Relaxed structures: P4/mmm Ba2Nb5O9(001) on R-3m GaGeTe(0001)

5 cells of Ba2Nb5O9(001) on 6 of GaGeTe(0001), with [100] along [1-210]; the film is strained by +1.1% and −2.7% in the plane and +0.7% along its normal. The learned potential PET-MAD placed the film on the substrate, for up to three pairs of terminations. DFT then relaxed up to 6 Å on each side of the interface, with the rest of the substrate held and the rest of the film rigid, and the same atoms of each slab alone.

The interface (10 Ba, 24 Ga, 24 Ge, 25 Nb, 45 O and 24 Te atoms), relaxed in r2SCAN+rVV10:
152
Lattice="4.0539 0 0 0 21.0645 0 0 0 48" pbc="T T F"
Te 0.008 0.002 7.236
Te 2.035 3.513 7.236
Te 0.008 7.024 7.236
Te 2.035 10.535 7.236
Te 0.008 14.045 7.236
Te 2.035 17.556 7.236
Ga 2.033 1.173 8.492
Ga 0.006 4.684 8.492
Ga 2.033 8.194 8.492
Ga 0.006 11.705 8.492
Ga 2.033 15.216 8.492
Ga 0.006 18.727 8.492
Ge 2.028 1.17 10.915
Ge 0.001 4.681 10.915
Ge 2.028 8.192 10.915
Ge 0.001 11.702 10.915
Ge 2.028 15.213 10.915
Ge 0.001 18.724 10.915
Ge 0 2.341 11.728
Ge 2.027 5.851 11.728
Ge 0 9.362 11.728
Ge 2.027 12.873 11.728
Ge 0 16.384 11.728
Ge 2.027 19.894 11.728
Ga 0 2.341 14.152
Ga 2.027 5.851 14.152
Ga 0 9.362 14.152
Ga 2.027 12.873 14.152
Ga 0 16.384 14.152
Ga 2.027 19.894 14.152
Te 0 0 15.412
Te 2.027 3.511 15.412
Te 0 7.021 15.412
Te 2.027 10.532 15.412
Te 0 14.043 15.412
Te 2.027 17.554 15.412
Te 0 2.341 18.978
Te 2.027 5.851 18.978
Te 0 9.362 18.978
Te 2.027 12.873 18.978
Te 0 16.384 18.978
Te 2.027 19.894 18.978
Ga 0 0 20.238
Ga 2.027 3.511 20.238
Ga 0 7.021 20.238
Ga 2.027 10.532 20.238
Ga 0 14.043 20.238
Ga 2.027 17.554 20.238
Ge 0 0 22.662
Ge 2.027 3.511 22.662
Ge 0 7.021 22.662
Ge 2.027 10.532 22.662
Ge 0 14.043 22.662
Ge 2.027 17.554 22.662
Ge 2.027 1.177 23.468
Ge 0 4.685 23.47
Ge 2.027 8.192 23.461
Ge 0 11.698 23.463
Ge 2.027 15.219 23.462
Ge 0 18.723 23.459
Ga 2.027 1.251 25.912
Ga 0 4.696 25.908
Ga 2.027 8.2 25.9
Ga 4.052 11.661 25.898
Ga 2.03 15.258 25.904
Ga 4.051 18.724 25.889
Te 2.025 12.887 27.121
Te 2.025 19.924 27.123
Te 2.027 5.861 27.206
Te 0.003 16.436 27.25
Te 4.053 2.412 27.267
Te 4.053 9.343 27.251
Ba 2.056 3.791 30.469
Ba 2.052 7.994 30.457
Ba 2.052 16.432 30.481
O 0.029 1.642 30.61
O 0.026 5.899 30.567
O 0.031 10.16 30.608
Ba 2.056 12.202 30.584
O 0.028 14.322 30.595
O 0.027 18.55 30.596
Ba 2.057 20.653 30.581
Nb 0.028 1.698 32.52
O 2.055 1.701 32.539
O 0.028 3.795 32.486
Nb 0.028 5.897 32.488
O 2.054 5.898 32.499
O 0.028 8.003 32.482
Nb 0.028 10.093 32.517
O 2.056 10.092 32.535
O 0.028 12.221 32.538
Nb 0.028 14.33 32.509
O 2.055 14.33 32.528
O 0.028 16.432 32.505
Nb 0.028 18.529 32.51
O 2.054 18.53 32.527
O 0.028 20.642 32.539
O 0.028 1.698 34.523
O 0.027 5.901 34.498
O 0.029 10.101 34.52
O 0.028 14.335 34.517
O 0.028 18.531 34.517
Ba 2.055 3.798 34.612
Ba 2.055 7.997 34.612
Ba 2.055 12.219 34.617
Ba 2.055 16.43 34.614
Ba 2.055 20.64 34.619
O 2.054 1.685 36.546
O 2.054 5.898 36.546
O 2.054 10.11 36.546
O 2.054 14.323 36.546
O 2.054 18.536 36.546
O 0.028 3.791 36.556
O 0.028 8.004 36.556
O 0.028 12.217 36.556
O 0.028 16.43 36.556
O 0.028 20.643 36.556
Nb 0.029 1.686 36.653
Nb 0.029 5.899 36.653
Nb 0.029 10.111 36.653
Nb 0.029 14.324 36.653
Nb 0.029 18.537 36.653
O 2.057 3.789 38.612
O 2.057 8.002 38.612
O 2.057 12.215 38.612
O 2.057 16.428 38.612
O 2.057 20.641 38.612
Nb 2.057 1.683 38.717
Nb 0.03 3.781 38.733
Nb 2.057 5.896 38.717
Nb 0.03 7.994 38.733
Nb 2.057 10.109 38.717
Nb 0.03 12.207 38.733
Nb 2.057 14.322 38.717
Nb 0.03 16.42 38.733
Nb 2.057 18.535 38.717
Nb 0.03 20.633 38.733
Nb 0.032 1.692 40.675
Nb 0.032 5.905 40.675
Nb 0.032 10.118 40.675
Nb 0.032 14.331 40.675
Nb 0.032 18.544 40.675
O 2.056 1.684 40.803
O 0.027 3.791 40.78
O 2.056 5.897 40.803
O 0.027 8.004 40.78
O 2.056 10.11 40.803
O 0.027 12.217 40.78
O 2.056 14.323 40.803
O 0.027 16.43 40.78
O 2.056 18.536 40.803
O 0.027 20.643 40.78

The strained slab of P4/mmm Ba2Nb5O9(001) alone (10 Ba, 25 Nb and 45 O atoms), relaxed in r2SCAN+rVV10:
80
Lattice="4.0539 0 0 0 21.0645 0 0 0 24" pbc="T T F"
O 0.029 1.689 6.901
O 0.029 5.902 6.901
O 0.029 10.115 6.901
O 0.029 14.328 6.901
O 0.029 18.541 6.901
Ba 2.057 3.795 6.963
Ba 2.057 8.008 6.963
Ba 2.057 12.221 6.963
Ba 2.057 16.434 6.963
Ba 2.057 20.647 6.963
O 2.056 1.689 8.848
O 0.03 3.796 8.837
O 2.056 5.902 8.848
O 0.03 8.009 8.837
O 2.056 10.115 8.848
O 0.03 12.222 8.837
O 2.056 14.328 8.848
O 0.03 16.434 8.837
O 2.056 18.541 8.848
O 0.03 20.647 8.837
Nb 0.03 1.689 8.854
Nb 0.03 5.902 8.854
Nb 0.03 10.115 8.854
Nb 0.03 14.328 8.854
Nb 0.03 18.541 8.854
O 0.029 1.69 10.843
O 0.029 5.903 10.843
O 0.029 10.116 10.843
O 0.029 14.329 10.843
O 0.029 18.542 10.843
Ba 2.057 3.795 10.979
Ba 2.057 8.008 10.979
Ba 2.057 12.221 10.979
Ba 2.057 16.434 10.979
Ba 2.057 20.647 10.979
O 2.056 1.689 12.883
O 0.029 3.795 12.892
O 2.056 5.902 12.883
O 0.029 8.008 12.892
O 2.056 10.114 12.883
O 0.029 12.221 12.892
O 2.056 14.327 12.883
O 0.029 16.434 12.892
O 2.056 18.54 12.883
O 0.029 20.647 12.892
Nb 0.03 1.69 12.989
Nb 0.03 5.903 12.989
Nb 0.03 10.115 12.989
Nb 0.03 14.328 12.989
Nb 0.03 18.541 12.989
O 2.058 3.793 14.948
O 2.058 8.006 14.948
O 2.058 12.219 14.948
O 2.058 16.432 14.948
O 2.058 20.645 14.948
Nb 2.058 1.687 15.054
Nb 0.032 3.785 15.069
Nb 2.058 5.9 15.054
Nb 0.032 7.998 15.069
Nb 2.058 10.113 15.054
Nb 0.032 12.211 15.069
Nb 2.058 14.326 15.054
Nb 0.032 16.424 15.069
Nb 2.058 18.539 15.054
Nb 0.032 20.637 15.069
Nb 0.033 1.696 17.011
Nb 0.033 5.909 17.011
Nb 0.033 10.122 17.011
Nb 0.033 14.335 17.011
Nb 0.033 18.547 17.011
O 2.058 1.688 17.14
O 0.028 3.795 17.117
O 2.058 5.901 17.14
O 0.028 8.008 17.117
O 2.058 10.114 17.14
O 0.028 12.221 17.117
O 2.058 14.327 17.14
O 0.028 16.434 17.117
O 2.058 18.54 17.14
O 0.028 20.647 17.117

The interface (10 Ba, 24 Ga, 24 Ge, 25 Nb, 45 O and 24 Te atoms), relaxed in r2SCAN+rVV10:
152
Lattice="4.0539 0 0 0 21.0645 0 0 0 48" pbc="T T F"
Te 0.008 0.002 7.403
Te 2.035 3.513 7.403
Te 0.008 7.024 7.403
Te 2.035 10.535 7.403
Te 0.008 14.045 7.403
Te 2.035 17.556 7.403
Ga 2.033 1.173 8.66
Ga 0.006 4.684 8.66
Ga 2.033 8.194 8.66
Ga 0.006 11.705 8.66
Ga 2.033 15.216 8.66
Ga 0.006 18.727 8.66
Ge 2.028 1.17 11.083
Ge 0.001 4.681 11.083
Ge 2.028 8.192 11.083
Ge 0.001 11.702 11.083
Ge 2.028 15.213 11.083
Ge 0.001 18.724 11.083
Ge 0 2.341 11.895
Ge 2.027 5.851 11.895
Ge 0 9.362 11.895
Ge 2.027 12.873 11.895
Ge 0 16.384 11.895
Ge 2.027 19.894 11.895
Ga 0 2.341 14.319
Ga 2.027 5.851 14.319
Ga 0 9.362 14.319
Ga 2.027 12.873 14.319
Ga 0 16.384 14.319
Ga 2.027 19.894 14.319
Te 0 0 15.579
Te 2.027 3.511 15.579
Te 0 7.021 15.579
Te 2.027 10.532 15.579
Te 0 14.043 15.579
Te 2.027 17.554 15.579
Te 0 2.341 19.145
Te 2.027 5.851 19.145
Te 0 9.362 19.145
Te 2.027 12.873 19.145
Te 0 16.384 19.145
Te 2.027 19.894 19.145
Ga 0 0 20.405
Ga 2.027 3.511 20.405
Ga 0 7.021 20.405
Ga 2.027 10.532 20.405
Ga 0 14.043 20.405
Ga 2.027 17.554 20.405
Ge 0 0 22.83
Ge 2.027 3.511 22.83
Ge 0 7.021 22.83
Ge 2.027 10.532 22.83
Ge 0 14.043 22.83
Ge 2.027 17.554 22.83
Ge 2.019 1.167 23.631
Ge 0.009 4.68 23.646
Ge 2.016 8.194 23.647
Ge 0.004 11.71 23.642
Ge 2.029 15.219 23.615
Ge 0.001 18.726 23.612
Ga 2.048 15.274 26.029
Ga 0.009 18.702 26.025
Ga 1.967 1.115 26.065
Ga 0.037 4.642 26.093
Ga 1.952 8.225 26.095
Ga 4.052 11.773 26.081
Te 2.102 5.853 27.347
Te 2.054 12.97 27.338
Te 0.022 16.399 27.318
Te 2.033 19.826 27.32
Te 3.97 2.28 27.35
Te 3.931 9.44 27.359
O 0.836 14.155 30.335
O 0.845 18.385 30.331
O 0.91 1.52 30.359
Nb 2.941 1.549 30.391
O 2.887 3.641 30.355
O 0.82 5.738 30.357
Nb 2.842 5.743 30.387
O 2.887 7.841 30.353
Nb 2.943 9.931 30.392
O 0.911 9.955 30.366
O 2.91 12.036 30.368
Nb 2.858 14.138 30.379
O 2.855 16.266 30.356
Nb 2.872 18.392 30.38
O 2.915 20.501 30.372
Nb 0.87 1.524 32.409
Nb 2.892 3.625 32.399
Nb 0.862 5.737 32.408
Nb 2.891 7.845 32.4
Nb 0.867 9.95 32.412
Nb 2.893 12.065 32.402
Nb 0.858 14.164 32.393
Nb 2.88 16.273 32.382
Nb 0.859 18.375 32.391
Nb 2.895 20.476 32.4
O 0.865 3.631 32.478
O 0.864 7.843 32.48
O 0.866 12.057 32.479
O 0.852 16.269 32.466
O 0.868 20.482 32.478
Nb 2.893 1.524 34.448
Nb 2.888 5.737 34.446
Nb 2.892 9.95 34.448
Nb 2.886 14.165 34.443
Nb 2.887 18.374 34.443
O 0.859 14.168 34.544
O 0.86 18.372 34.543
O 0.866 1.522 34.556
O 2.89 3.631 34.559
O 0.862 5.736 34.554
O 2.89 7.843 34.558
O 0.865 9.952 34.558
O 2.89 12.059 34.562
O 2.884 16.269 34.553
O 2.892 20.48 34.563
Ba 0.863 3.631 36.46
Ba 0.863 7.844 36.46
Ba 0.863 12.057 36.46
Ba 0.863 16.27 36.46
Ba 0.863 20.483 36.46
O 2.887 1.523 36.608
O 2.887 5.736 36.608
O 2.887 9.949 36.608
O 2.887 14.162 36.608
O 2.887 18.375 36.608
O 0.861 1.524 38.604
Nb 2.889 1.524 38.59
O 2.89 3.629 38.613
O 0.861 5.737 38.604
Nb 2.889 5.736 38.59
O 2.89 7.842 38.613
O 0.861 9.95 38.604
Nb 2.889 9.949 38.59
O 2.89 12.055 38.613
O 0.861 14.163 38.604
Nb 2.889 14.162 38.59
O 2.89 16.268 38.613
O 0.861 18.376 38.604
Nb 2.889 18.375 38.59
O 2.89 20.481 38.613
Ba 0.868 3.63 40.47
Ba 0.868 7.843 40.47
Ba 0.868 12.056 40.47
Ba 0.868 16.269 40.47
Ba 0.868 20.482 40.47
O 2.884 1.519 40.58
O 2.884 5.732 40.58
O 2.884 9.945 40.58
O 2.884 14.158 40.58
O 2.884 18.371 40.58

The strained slab of P4/mmm Ba2Nb5O9(001) alone (10 Ba, 25 Nb and 45 O atoms), relaxed in r2SCAN+rVV10:
80
Lattice="4.0539 0 0 0 21.0645 0 0 0 24" pbc="T T F"
O 0.846 1.527 6.895
O 2.873 3.633 6.91
O 0.846 5.74 6.895
O 2.873 7.846 6.91
O 0.846 9.953 6.895
O 2.873 12.059 6.91
O 0.846 14.165 6.895
O 2.873 16.272 6.91
O 0.846 18.378 6.895
O 2.873 20.485 6.91
Nb 2.873 1.527 6.99
Nb 2.873 5.74 6.99
Nb 2.873 9.953 6.99
Nb 2.873 14.166 6.99
Nb 2.873 18.379 6.99
Nb 0.847 1.527 8.959
O 0.846 3.633 9.035
Nb 2.873 3.634 8.957
Nb 0.847 5.74 8.959
O 0.846 7.846 9.035
Nb 2.873 7.846 8.957
Nb 0.846 9.953 8.959
O 0.846 12.059 9.035
Nb 2.873 12.059 8.957
Nb 0.846 14.166 8.959
O 0.846 16.272 9.035
Nb 2.873 16.272 8.957
Nb 0.847 18.379 8.959
O 0.846 20.485 9.035
Nb 2.873 20.485 8.957
Nb 2.873 1.527 11.009
Nb 2.873 5.74 11.009
Nb 2.873 9.953 11.009
Nb 2.873 14.165 11.009
Nb 2.873 18.378 11.009
O 0.846 1.527 11.105
O 2.873 3.633 11.114
O 0.846 5.74 11.105
O 2.873 7.846 11.114
O 0.846 9.953 11.105
O 2.873 12.059 11.114
O 0.846 14.166 11.105
O 2.873 16.272 11.114
O 0.846 18.378 11.105
O 2.873 20.485 11.114
Ba 0.847 3.634 13.015
Ba 0.847 7.847 13.015
Ba 0.847 12.06 13.015
Ba 0.847 16.273 13.015
Ba 0.847 20.486 13.015
O 2.871 1.526 13.162
O 2.871 5.739 13.162
O 2.871 9.952 13.162
O 2.871 14.165 13.162
O 2.871 18.378 13.162
Nb 2.873 1.527 15.145
Nb 2.873 5.74 15.145
Nb 2.873 9.953 15.145
Nb 2.873 14.165 15.145
Nb 2.873 18.378 15.145
O 0.846 1.527 15.159
O 2.875 3.632 15.168
O 0.846 5.74 15.159
O 2.875 7.845 15.168
O 0.846 9.953 15.159
O 2.875 12.058 15.168
O 0.846 14.166 15.159
O 2.875 16.271 15.168
O 0.846 18.379 15.159
O 2.875 20.484 15.168
Ba 0.852 3.633 17.025
Ba 0.852 7.846 17.025
Ba 0.852 12.059 17.025
Ba 0.852 16.272 17.025
Ba 0.852 20.485 17.025
O 2.869 1.522 17.135
O 2.869 5.735 17.135
O 2.869 9.948 17.135
O 2.869 14.161 17.135
O 2.869 18.374 17.135
